Relaxed structures from a DFT study of the intrinsic stacking fault on (111) in a random zinc-blende In0.75Al0.25P alloy

They can include metastable forms and reference structures, such as a clean host or a free molecule. Learned potentials proposed many of the starting structures, and made any amorphous part.

The alloy (18 Al, 54 In and 72 P atoms), relaxed in r2SCAN:
144
Lattice="12.288 -7.0945 0 0 14.189 0 2.048 1.1824 20.0854" pbc="T T T"
In 8.158 -2.409 0.377
In 2.095 1.193 0.404
In 8.16 4.742 0.441
In 0.053 4.763 0.379
In 4.049 4.794 0.416
Al 2.124 8.265 0.396
Al 6.052 8.278 0.382
In 10.186 8.296 0.408
In 0.067 11.791 0.41
Al 4.104 11.758 0.435
In 6.119 1.162 0.483
In 10.291 1.193 0.473
P 2.034 8.124 2.791
P 6.122 8.228 2.768
P 4.118 11.809 2.814
P 8.202 -2.356 2.905
P 12.388 -2.275 2.942
P 12.325 4.707 2.934
P 2.198 1.263 2.955
P 6.123 1.327 3.045
P 10.132 1.259 3.021
P 8.177 4.61 2.985
P 3.947 4.676 2.987
P 10.269 8.279 2.954
Al 2.048 5.93 3.737
In 6.087 5.868 3.732
In 4.056 9.405 3.694
In 12.36 -4.684 3.775
In 6.141 -1.15 3.781
In 10.249 -1.166 3.803
In 12.331 2.323 3.815
Al 4.105 2.416 3.776
Al 8.157 2.372 3.77
In 10.252 5.866 3.803
In 8.152 9.448 3.755
In 2.091 13.026 3.755
P 8.208 2.362 6.147
P 2.023 6.094 6.144
P 4.085 2.382 6.165
P 12.319 -4.688 6.315
P 6.196 -1.299 6.343
P 6.162 5.945 6.276
P 3.97 9.382 6.257
P 8.161 9.553 6.314
P 1.977 12.929 6.305
P 10.132 -1.243 6.354
P 12.42 2.412 6.396
P 10.388 5.839 6.355
Al 8.181 -2.387 7.114
In 12.328 -2.285 7.136
In 2.069 1.142 7.134
In 6.153 1.162 7.057
In 10.259 1.199 7.099
In 8.222 4.717 7.103
Al 12.345 4.709 7.147
In 4.042 4.786 7.08
Al 2.061 8.28 7.122
In 10.243 8.285 7.113
In 6.094 8.318 7.16
In 4.053 11.746 7.185
P 8.198 -2.374 9.504
P 2.17 8.198 9.55
P 6.117 1.166 9.604
P 10.238 1.235 9.643
P 3.981 4.781 9.648
P 8.154 4.765 9.646
P 12.391 4.789 9.556
P 10.257 8.318 9.648
P 12.465 -2.263 9.693
P 2.089 1.026 9.687
P 6.018 8.351 9.708
P 3.96 11.688 9.753
In 6.098 -1.247 10.427
In 10.266 -1.179 10.424
In 12.38 2.369 10.401
Al 2.046 12.953 10.44
In 12.362 -4.703 10.466
In 4.082 2.381 10.504
In 8.145 2.384 10.518
In 6.078 5.941 10.547
In 10.264 5.921 10.475
Al 2.114 5.981 10.472
Al 4.038 9.397 10.476
In 8.167 9.466 10.494
P 2.022 12.999 12.821
P 12.253 2.381 12.947
P 2.213 6.02 12.877
P 4.082 9.274 12.875
P 12.349 -4.68 13
P 6.141 -1.261 12.968
P 10.236 -1.179 12.963
P 4.214 2.445 13.048
P 10.089 5.998 13.029
P 8.212 9.32 13.04
P 8.024 2.445 13.062
P 6.141 5.908 13.122
In 2.082 10.618 13.75
In 4.085 -0.004 13.774
In 8.161 0.012 13.824
In 12.349 -0.017 13.794
In 2.115 3.65 13.837
In 10.176 3.579 13.802
Al 4.156 7.07 13.813
Al 8.118 7.083 13.844
In 12.261 7.101 13.789
In 6.111 10.524 13.8
In 10.246 -3.555 13.866
Al 6.11 3.612 13.867
P 4.217 7.041 16.245
P 8.072 7.178 16.243
P 4.063 -0.04 16.32
P 10.194 3.549 16.332
P 5.992 3.597 16.255
P 12.275 7.128 16.328
P 6.142 10.472 16.347
P 2.066 10.617 16.291
P 10.376 -3.46 16.409
P 12.329 -0.113 16.355
P 8.168 -0.034 16.354
P 2.068 3.728 16.397
In 12.288 4.727 17.142
Al 4.097 4.789 17.093
In 8.098 4.77 17.119
In 2.124 8.226 17.143
Al 6.121 8.236 17.139
In 8.179 -2.429 17.21
Al 12.341 -2.341 17.172
In 6.11 1.199 17.164
In 10.26 1.151 17.167
In 2.05 1.271 17.154
In 10.181 8.304 17.165
In 4.132 11.765 17.223
P 4.124 4.734 19.48
P 12.31 -2.336 19.55
P 6.134 8.377 19.577
P 6.156 1.008 19.717
P 2.044 1.188 19.69
P 10.259 1.186 19.701
P 8.142 4.726 19.664
P 12.294 4.751 19.671
P 10.072 8.347 19.717
P 2.201 8.375 19.693
P 4.229 11.735 19.781
P 8.072 11.741 19.764

The alloy (18 Al, 54 In and 72 P atoms), relaxed in r2SCAN:
144
Lattice="12.288 -7.0945 0 0 14.189 0 -2.048 1.1824 20.0877" pbc="T T T"
In 8.156 -2.408 0.399
In 2.094 1.192 0.41
In 10.27 1.201 0.425
In 8.155 4.728 0.428
In 0.05 4.76 0.37
In 4.057 4.795 0.413
Al 2.127 8.265 0.413
Al 6.05 8.269 0.396
In 10.189 8.292 0.385
In 0.07 11.802 0.435
Al 4.103 11.761 0.42
In 6.133 1.169 0.498
P 4.12 -2.371 2.788
P 2.048 8.124 2.816
P 6.124 8.213 2.788
P 10.277 -5.919 2.923
P 8.205 -2.346 2.935
P 0.099 4.812 2.931
P 2.198 1.259 2.965
P 10.093 1.272 2.959
P 8.174 4.586 2.969
P 3.972 4.675 2.98
P 0.037 11.814 2.966
P 6.152 1.342 3.067
Al 2.059 5.903 3.721
In -0.005 9.395 3.748
In 4.073 9.434 3.705
In 8.173 9.437 3.733
In 2.112 -1.169 3.781
In 6.125 -1.137 3.778
In 10.265 -1.123 3.773
In 0.059 2.405 3.773
Al 4.117 2.413 3.76
Al 8.181 2.384 3.85
In 6.116 5.848 3.767
In 10.216 5.867 3.787
P 4.107 2.374 6.137
P 2.066 5.948 6.119
P 8.206 -4.7 6.282
P 6.027 -1.236 6.335
P 10.222 -1.017 6.317
P -0.01 2.375 6.314
P 8.312 2.424 6.28
P 10.155 5.832 6.333
P 6.281 5.852 6.324
P -0.11 9.371 6.3
P 4.08 9.564 6.273
P 2.12 12.896 6.344
In 2.083 1.154 7.092
In 6.17 1.214 7.07
Al 10.233 1.213 7.134
In 4.106 4.741 7.062
Al 8.226 4.698 7.124
In 0 4.803 7.122
In 2.028 8.292 7.127
In 6.139 8.287 7.109
Al 4.091 11.802 7.114
In 8.197 -2.311 7.153
In 10.226 8.231 7.164
In -0.033 11.752 7.178
P 8.283 4.782 9.538
P 4.104 11.808 9.504
P 10.346 1.123 9.558
P 2.032 1.157 9.632
P 6.146 1.235 9.62
P 4.045 4.772 9.613
P 6.155 8.315 9.643
P 8.358 -2.274 9.707
P -0.093 4.792 9.68
P 10.266 8.119 9.711
P 1.926 8.339 9.683
P -0.136 11.693 9.749
In 6.165 -1.176 10.425
In 8.271 2.375 10.414
Al 10.228 5.85 10.437
In 2.005 12.931 10.435
In 8.251 -4.707 10.486
Al 10.301 -1.107 10.462
In -0.014 2.378 10.503
In 4.06 2.394 10.509
In 6.158 5.915 10.459
Al -0.054 9.399 10.462
In 4.065 9.459 10.492
In 1.996 5.948 10.571
P 10.209 5.898 12.819
P 10.403 -1.074 12.872
P -0.007 9.271 12.865
P 8.247 -4.679 13.015
P 6.134 -1.174 12.965
P 0.114 2.443 13.049
P 8.152 2.381 12.955
P 5.988 5.996 13.017
P 4.112 9.319 13.039
P 2.041 12.922 12.973
P 3.931 2.449 13.056
P 2.049 5.909 13.137
In 10.279 3.517 13.745
In 10.307 -3.442 13.839
In 4.058 0.016 13.821
In 8.253 -0.018 13.795
In 6.079 3.583 13.807
Al 0.058 7.07 13.813
Al 4.025 7.084 13.85
In 8.16 7.096 13.785
In 2.014 10.521 13.808
In -0.015 14.182 13.773
Al 2.013 3.608 13.866
In 6.142 10.638 13.868
P 0.124 7.041 16.247
P 3.98 7.178 16.247
P 6.106 3.549 16.335
P 10.264 3.519 16.287
P 1.898 3.595 16.253
P 8.18 7.132 16.323
P -0.025 14.147 16.321
P 6.281 -3.46 16.411
P 10.262 -3.365 16.401
P 8.238 -0.112 16.356
P 4.068 -0.038 16.351
P 2.049 10.472 16.356
In 10.248 -5.826 17.148
In 8.202 4.733 17.134
Al 0.004 4.789 17.096
In 4.005 4.767 17.113
Al 2.027 8.236 17.144
Al 8.243 -2.338 17.173
In 6.159 1.145 17.154
In 10.321 1.132 17.151
In 2.017 1.203 17.172
In 6.086 8.304 17.169
In 0.034 11.764 17.23
In 4.087 11.759 17.22
P 0.031 4.734 19.485
P 8.205 -2.333 19.551
P 2.036 8.378 19.582
P 10.242 -5.907 19.683
P 2.067 1.017 19.725
P 6.15 1.175 19.686
P 4.042 4.72 19.655
P 8.208 4.767 19.662
P 5.971 8.34 19.722
P -1.896 8.379 19.702
P 0.126 11.735 19.789
P 3.979 11.735 19.776

The alloy (18 Al, 54 In and 72 P atoms), relaxed in r2SCAN:
144
Lattice="12.288 -7.0945 0 0 14.189 0 0 -2.3648 20.0853" pbc="T T T"
In 0.047 4.761 0.346
In 10.188 -5.889 0.393
In 8.172 -2.416 0.419
In 2.091 1.2 0.406
In 10.277 1.181 0.437
In 4.052 4.794 0.416
Al 2.131 8.256 0.419
Al 6.055 8.272 0.372
Al 4.103 11.748 0.44
In 0.067 11.791 0.426
In 6.124 1.173 0.477
In 8.153 4.731 0.463
P 4.117 -2.394 2.815
P 2.049 8.107 2.827
P 6.128 8.217 2.751
P 10.273 -5.892 2.934
P 0.088 4.819 2.898
P 8.231 -2.359 2.96
P 10.106 1.241 2.973
P 2.19 1.285 2.958
P 6.138 1.355 3.037
P 8.167 4.601 3.015
P 3.955 4.68 2.985
P 0.036 11.805 2.953
In 2.101 -1.143 3.742
In 6.141 -1.124 3.722
Al 2.028 5.883 3.736
In 4.085 9.39 3.724
In 8.146 -4.769 3.767
In 10.29 -1.145 3.844
In 0.059 2.437 3.777
Al 4.113 2.424 3.77
Al 8.182 2.358 3.813
In 6.082 5.878 3.762
In 10.238 5.893 3.776
In 0.005 9.389 3.753
P 1.916 5.845 6.145
P 8.338 2.295 6.212
P 4.116 2.402 6.157
P 8.065 -4.794 6.329
P 12.265 -4.554 6.32
P 2.053 -1.169 6.289
P 6.15 -1.185 6.259
P 12.217 2.276 6.306
P 6.123 6.024 6.315
P 10.271 5.953 6.316
P 4.152 9.341 6.301
P 10.361 -1.126 6.418
In 4.109 -2.418 7.112
In 8.216 -2.363 7.119
In 6.176 1.214 7.072
Al 10.274 1.174 7.123
In 2.041 1.251 7.123
In 8.195 4.718 7.08
Al 0.026 4.77 7.134
In 4.033 4.772 7.091
Al 6.125 8.263 7.118
In 0.009 11.771 7.147
In 10.242 -5.846 7.169
In 2.015 8.185 7.157
P 10.325 1.254 9.536
P 6.146 8.273 9.506
P 4.071 -2.4 9.648
P 6.105 1.236 9.621
P 0.128 4.673 9.558
P 8.202 4.76 9.621
P 10.406 -5.816 9.719
P 8.199 -2.322 9.66
P 1.954 1.239 9.68
P 3.959 4.802 9.656
P 1.91 8.137 9.731
P 0.032 11.664 9.698
In 8.21 -4.732 10.449
In 10.333 -1.163 10.4
Al 12.279 2.305 10.429
In 4.043 9.376 10.447
In 2.031 -1.172 10.512
In 6.105 -1.151 10.504
Al 0.067 2.442 10.465
In 8.209 2.378 10.48
Al 1.999 5.855 10.473
In 6.108 5.909 10.463
In 10.299 5.928 10.469
In 4.044 2.411 10.555
P 12.264 2.35 12.813
P 10.207 -1.162 12.946
P 0.164 2.475 12.873
P 2.044 5.728 12.873
P 8.181 -4.728 12.982
P 8.042 2.449 13.032
P 6.16 5.767 13.017
P 10.295 5.957 13.003
P 4.088 9.372 12.982
P 2.162 -1.104 13.055
P 5.979 -1.095 13.053
P 4.098 2.363 13.126
In 0.04 7.068 13.749
In 10.302 -3.561 13.791
In 6.104 -3.527 13.821
In 8.13 0.031 13.807
In 0.062 0.104 13.834
Al 2.109 3.523 13.809
Al 6.072 3.539 13.844
In 10.217 3.548 13.787
In 4.071 6.971 13.811
In 2.033 10.635 13.779
Al 4.063 0.064 13.864
In 8.188 7.078 13.864
P 2.173 3.497 16.24
P 6.028 3.637 16.241
P 8.151 0 16.337
P 3.948 0.05 16.253
P 10.231 3.582 16.326
P 0.021 7.075 16.291
P 2.018 10.601 16.327
P 10.285 -3.654 16.352
P 6.114 -3.579 16.352
P 0.02 0.184 16.395
P 4.102 6.927 16.358
P 8.326 7.178 16.406
Al 2.052 1.244 17.086
In 6.053 1.228 17.112
In 10.243 1.184 17.148
In 0.083 4.684 17.141
Al 4.074 4.69 17.14
Al 10.288 -5.885 17.16
In 8.208 -2.404 17.161
In 4.061 -2.345 17.176
In 8.138 4.753 17.168
In 2.085 8.216 17.232
In 6.139 8.219 17.22
In 0.005 11.915 17.154
P 10.254 -5.883 19.535
P 2.081 1.188 19.471
P 4.086 4.827 19.576
P 4.106 -2.541 19.732
P 8.198 -2.38 19.695
P 6.093 1.182 19.655
P 10.244 1.207 19.678
P 12.286 4.732 19.69
P 0.159 4.832 19.69
P 8.027 4.788 19.721
P 2.178 8.179 19.792
P 6.035 8.194 19.777

The alloy (18 Al, 54 In and 72 P atoms), relaxed in r2SCAN:
144
Lattice="12.288 -7.0945 0 0 14.189 0 -2.048 1.1824 20.0842" pbc="T T T"
In 8.165 -2.415 0.404
In 2.096 1.199 0.398
In 10.279 1.198 0.436
In 8.154 4.729 0.433
In 0.058 4.753 0.355
In 4.041 4.797 0.428
Al 2.128 8.269 0.424
Al 6.054 8.276 0.375
In 10.177 8.287 0.408
In 0.068 11.792 0.43
Al 4.11 11.767 0.426
In 6.132 1.168 0.508
P 4.128 -2.356 2.796
P 2.046 8.138 2.832
P 6.125 8.229 2.756
P 8.22 -2.357 2.94
P 2.194 1.278 2.95
P 0.107 4.796 2.91
P 10.104 1.263 2.972
P 8.16 4.594 2.975
P 3.936 4.685 3.002
P 10.247 8.261 2.953
P 0.032 11.799 2.959
P 6.145 1.34 3.079
In 2.097 -1.147 3.736
Al 2.022 5.925 3.745
In 6.087 5.87 3.718
In 4.088 9.441 3.693
In 6.15 -1.139 3.779
In 10.291 -1.144 3.757
In 0.045 2.393 3.759
Al 4.112 2.419 3.77
Al 8.181 2.38 3.825
In 10.22 5.848 3.792
In -0.004 9.394 3.787
In 8.146 9.437 3.774
P 4.096 2.382 6.143
P 1.903 6.04 6.149
P 8.323 2.415 6.226
P 6.192 -1.294 6.33
P 10.383 -1.115 6.292
P -0.039 2.345 6.292
P 10.226 5.748 6.333
P 6.12 5.936 6.253
P 4.187 9.546 6.253
P 8.089 9.502 6.334
P 2.05 12.981 6.277
P -0.092 9.385 6.352
In 2.033 3.623 7.035
In 10.214 -3.495 7.144
In 4.12 0.002 7.095
In 8.264 0.006 7.112
In 6.177 3.538 7.064
Al 10.272 3.502 7.141
Al -0.013 7.129 7.124
In 4.038 7.131 7.053
In 2.025 10.59 7.136
Al 6.135 10.633 7.102
In -0.031 14.141 7.144
In 8.198 7.073 7.16
P -0.09 7.165 9.549
P 6.123 10.606 9.491
P 4.074 -0.008 9.64
P 6.17 3.516 9.619
P 2.029 3.59 9.583
P 10.373 3.596 9.571
P 4.063 7.062 9.593
P 10.255 -3.367 9.694
P 8.335 -0.05 9.669
P 8.314 7.027 9.707
P 1.926 10.529 9.688
P -0.123 14.157 9.693
In 8.219 -4.703 10.447
In 6.185 -1.205 10.424
In 8.283 2.372 10.448
Al 10.262 5.858 10.432
Al -0.043 9.408 10.418
Al 10.312 -1.11 10.458
In -0.017 2.394 10.494
In 4.064 2.388 10.498
In 6.142 5.911 10.486
In 1.974 5.954 10.525
In 4.084 9.427 10.48
In 1.988 12.954 10.468
P 10.231 5.893 12.824
P -0.002 9.275 12.838
P 10.415 -1.081 12.873
P 8.239 -4.682 12.988
P 6.157 -1.184 12.969
P 0.116 2.44 13.045
P 3.931 2.45 13.05
P 8.155 2.384 12.99
P 5.979 5.999 13.041
P 4.125 9.312 13.035
P 2.042 12.93 13.005
P 2.04 5.915 13.105
In 10.302 -3.452 13.828
In 4.077 0.017 13.815
In 8.268 -0.022 13.806
In 10.293 3.515 13.754
Al 2.012 3.615 13.85
In 6.073 3.583 13.82
Al 0.06 7.077 13.8
In 8.168 7.093 13.77
In 2.021 10.517 13.796
In -0.012 14.188 13.798
Al 4.014 7.084 13.85
In 6.148 10.631 13.876
P 1.899 3.601 16.238
P 0.123 7.048 16.234
P 3.97 7.177 16.248
P 4.075 -0.032 16.346
P 10.269 3.523 16.294
P 6.097 3.551 16.347
P 8.183 7.133 16.311
P 2.051 10.47 16.348
P -0.029 14.154 16.342
P 6.281 -3.462 16.414
P 10.259 -3.368 16.391
P 8.24 -0.113 16.367
In 8.2 4.735 17.13
Al 0.003 4.791 17.075
In 3.996 4.77 17.125
Al 2.021 8.237 17.145
In 10.24 -5.822 17.162
Al 8.245 -2.343 17.174
In 6.163 1.146 17.167
In 10.325 1.134 17.152
In 2.023 1.21 17.165
In 6.086 8.298 17.158
In 0.042 11.765 17.232
In 4.086 11.764 17.21
P 0.036 4.734 19.461
P 8.21 -2.344 19.551
P 2.033 8.377 19.584
P 10.235 -5.907 19.698
P 2.071 1.02 19.72
P 6.155 1.174 19.7
P 4.033 4.723 19.669
P 8.204 4.762 19.658
P 5.973 8.336 19.71
P -1.888 8.378 19.703
P 0.135 11.736 19.792
P 3.983 11.742 19.765

The alloy (18 Al, 54 In and 72 P atoms), relaxed in r2SCAN:
144
Lattice="12.288 -7.0945 0 0 14.189 0 0 -2.3648 20.0852" pbc="T T T"
In 10.177 -5.902 0.411
In 8.171 -2.407 0.407
In 2.096 1.2 0.384
In 10.279 1.193 0.446
In 8.155 4.736 0.439
In 0.053 4.761 0.352
In 4.04 4.798 0.415
Al 2.131 8.27 0.427
Al 6.054 8.281 0.376
In 0.062 11.791 0.433
Al 4.11 11.762 0.425
In 6.125 1.17 0.504
P 4.128 -2.371 2.797
P 2.053 8.132 2.836
P 6.126 8.23 2.757
P 8.233 -2.35 2.945
P 2.199 1.273 2.93
P 0.104 4.806 2.909
P 10.251 -5.931 2.957
P 10.108 1.252 2.984
P 8.166 4.602 2.983
P 3.936 4.68 2.986
P 0.03 11.793 2.962
P 6.139 1.339 3.075
In 2.098 -1.149 3.72
In 0.058 2.397 3.73
Al 2.029 5.915 3.743
In 6.078 5.869 3.71
In 4.091 9.431 3.715
In 8.148 -4.745 3.766
In 6.148 -1.143 3.765
In 10.297 -1.146 3.809
Al 4.104 2.421 3.763
Al 8.179 2.38 3.807
In 10.229 5.851 3.819
In 0.003 9.387 3.788
P 4.077 2.392 6.138
P 1.916 6.02 6.146
P 8.318 2.415 6.198
P 6.1 5.935 6.242
P 8.086 -4.676 6.324
P 12.274 -4.74 6.252
P 6.18 -1.299 6.312
P 2.053 -1.199 6.258
P 4.186 9.529 6.283
P 10.387 -1.118 6.361
P 12.208 2.281 6.351
P 10.245 5.757 6.371
In 6.171 3.533 7.033
Al 6.134 -3.55 7.111
In 10.236 -3.537 7.14
In 0 -0.01 7.15
In 4.121 0.011 7.072
In 8.233 0.016 7.101
Al 10.269 3.48 7.117
In 2.026 3.619 7.092
Al 0.031 7.122 7.143
In 4.027 7.109 7.102
In 8.178 7.079 7.121
In 2.026 10.611 7.129
P 6.112 -3.57 9.504
P 10.359 3.465 9.53
P 4.069 0.047 9.61
P 8.215 -0.018 9.649
P 6.125 3.507 9.578
P 0.148 7.151 9.57
P 10.372 -3.606 9.69
P 0.02 0.179 9.697
P 1.949 3.638 9.669
P 3.955 6.982 9.661
P 8.175 7.058 9.655
P 1.927 10.616 9.68
In 8.204 -4.72 10.446
In 10.339 -1.171 10.435
In 10.295 5.889 10.435
Al 0.006 9.419 10.386
In 4.045 9.41 10.436
In 2.028 -1.155 10.506
In 6.106 -1.189 10.466
Al 0.055 2.429 10.493
In 4.04 2.41 10.543
In 8.213 2.385 10.477
Al 2.003 5.888 10.462
In 6.098 5.866 10.489
P 12.265 2.357 12.788
P 0.167 2.46 12.9
P 2.045 5.744 12.869
P 8.192 -4.713 12.985
P 10.208 -1.161 12.981
P 5.98 -1.108 13.026
P 8.036 2.462 13.032
P 6.155 5.76 13.042
P 10.298 5.94 12.98
P 4.096 9.388 12.98
P 2.163 -1.109 13.054
P 4.094 2.366 13.119
In 10.31 -3.561 13.816
In 6.113 -3.525 13.832
In 8.119 0.036 13.796
In 0.059 0.084 13.839
Al 4.067 0.061 13.846
Al 2.109 3.532 13.806
In 10.22 3.541 13.788
In 4.07 6.985 13.81
In 0.043 7.082 13.751
In 8.197 7.079 13.844
In 2.031 10.633 13.777
Al 6.066 3.535 13.858
P 3.95 0.05 16.237
P 2.174 3.501 16.238
P 8.142 0.002 16.329
P 6.023 3.628 16.253
P 10.232 3.579 16.324
P 0.026 7.076 16.293
P 2.017 10.6 16.326
P 10.288 -3.658 16.375
P 6.12 -3.58 16.357
P 0.018 0.174 16.398
P 4.101 6.93 16.358
P 8.333 7.178 16.392
Al 2.053 1.243 17.072
In 6.047 1.22 17.125
In 10.24 1.179 17.138
In 0.086 4.686 17.15
Al 4.073 4.693 17.145
Al 10.291 -5.893 17.173
In 8.209 -2.396 17.167
In 4.064 -2.342 17.164
In 8.137 4.756 17.158
In 2.087 8.22 17.237
In 6.145 8.214 17.212
In 0.003 11.908 17.163
P 2.079 1.191 19.457
P 10.257 -5.891 19.551
P 4.082 4.835 19.583
P 4.116 -2.532 19.717
P 8.201 -2.367 19.7
P 6.085 1.179 19.669
P 10.246 1.21 19.666
P 12.281 4.732 19.698
P 0.16 4.838 19.702
P 8.02 4.794 19.71
P 2.179 8.19 19.796
P 6.037 8.199 19.768

The alloy (18 Al, 54 In and 72 P atoms), relaxed in r2SCAN:
144
Lattice="12.288 -7.0945 0 0 14.189 0 2.048 1.1824 20.0859" pbc="T T T"
In 8.165 -2.408 0.411
In 2.094 1.199 0.389
In 10.282 1.195 0.448
In 8.153 4.734 0.432
In 0.053 4.753 0.364
In 4.041 4.791 0.417
Al 2.127 8.269 0.422
Al 6.051 8.277 0.361
In 10.179 8.289 0.415
In 0.062 11.786 0.434
Al 4.111 11.762 0.414
In 6.125 1.165 0.51
P 6.122 8.228 2.739
P 2.047 8.136 2.83
P 4.133 11.821 2.783
P 8.225 -2.344 2.948
P 12.396 -2.297 2.922
P 2.197 1.276 2.939
P 10.119 1.264 2.987
P 8.162 4.605 2.976
P 3.939 4.671 2.988
P 12.318 4.7 2.963
P 10.252 8.271 2.964
P 6.139 1.331 3.08
Al 2.037 5.919 3.734
In 6.074 5.872 3.704
In 4.089 9.434 3.689
In 2.103 13.037 3.707
In 12.349 -4.702 3.773
In 6.141 -1.149 3.79
In 10.296 -1.141 3.791
In 12.3 2.302 3.817
Al 4.108 2.412 3.777
Al 8.176 2.381 3.8
In 10.225 5.858 3.801
In 8.134 9.444 3.754
P 1.934 6.034 6.132
P 4.085 2.375 6.156
P 8.309 2.415 6.186
P 6.087 5.942 6.237
P 4.186 9.533 6.247
P 2.06 12.977 6.239
P 12.278 -4.751 6.309
P 6.165 -1.311 6.345
P 10.38 -1.115 6.337
P 10.232 5.761 6.347
P 8.059 9.507 6.307
P 12.223 2.296 6.394
In 6.173 3.546 7.033
In 10.199 -3.534 7.105
In 4.1 -0.005 7.118
In 8.229 0.017 7.09
Al 12.323 0.012 7.115
Al 10.249 3.492 7.101
In 2.049 3.644 7.082
In 4.033 7.142 7.111
In 8.17 7.079 7.108
Al 6.111 10.614 7.133
In 12.292 7.036 7.15
In 2.067 10.619 7.165
P 12.442 -0.062 9.522
P 10.255 3.512 9.5
P 6.006 10.527 9.542
P 10.218 -3.585 9.642
P 8.169 -0.015 9.635
P 6.118 3.57 9.579
P 2.078 3.742 9.65
P 8.168 7.061 9.638
P 3.971 -0.015 9.673
P 12.415 7.022 9.702
P 3.982 7.179 9.678
P 2.181 10.706 9.731
In 6.077 -1.255 10.426
In 10.304 -1.171 10.418
In 12.343 2.344 10.405
In 12.35 -4.711 10.453
In 4.074 2.399 10.501
In 8.169 2.388 10.474
In 6.073 5.934 10.53
In 10.251 5.886 10.477
Al 2.086 5.983 10.469
Al 4.077 9.435 10.461
In 8.131 9.438 10.49
Al 2.075 12.984 10.468
P 2.202 6.014 12.882
P 4.117 9.289 12.867
P 2.044 13.007 12.85
P 12.352 -4.684 12.993
P 6.138 -1.266 12.974
P 10.264 -1.164 12.963
P 4.21 2.446 13.05
P 12.238 2.372 12.957
P 8.034 2.455 13.029
P 10.082 5.989 13.035
P 8.204 9.315 13.042
P 6.137 5.908 13.11
In 2.09 10.609 13.73
In 10.247 -3.552 13.844
In 4.099 0.003 13.802
In 8.171 0.021 13.792
In 12.359 -0.013 13.831
In 2.111 3.646 13.846
Al 6.114 3.613 13.847
In 10.173 3.576 13.821
Al 4.155 7.075 13.794
Al 8.112 7.079 13.845
In 12.261 7.096 13.783
In 6.124 10.533 13.832
P 5.999 3.599 16.237
P 4.219 7.046 16.23
P 8.071 7.177 16.244
P 4.072 -0.034 16.344
P 8.171 -0.03 16.329
P 10.195 3.549 16.347
P 12.277 7.13 16.322
P 2.071 10.613 16.279
P 10.38 -3.46 16.392
P 12.337 -0.109 16.384
P 2.068 3.726 16.404
P 6.15 10.477 16.371
In 12.297 4.73 17.134
Al 4.102 4.791 17.076
In 8.095 4.77 17.123
Al 6.119 8.234 17.142
In 8.195 -2.418 17.207
Al 12.338 -2.344 17.178
In 10.253 1.147 17.171
In 6.124 1.208 17.165
In 2.049 1.269 17.165
In 2.138 8.231 17.156
In 10.183 8.306 17.156
In 4.128 11.764 17.231
P 4.126 4.735 19.46
P 12.302 -2.344 19.557
P 6.126 8.374 19.58
P 6.165 1.017 19.717
P 2.04 1.183 19.702
P 10.249 1.179 19.706
P 8.132 4.72 19.668
P 12.295 4.756 19.663
P 10.07 8.341 19.708
P 2.207 8.376 19.707
P 4.224 11.735 19.791
P 8.084 11.745 19.76
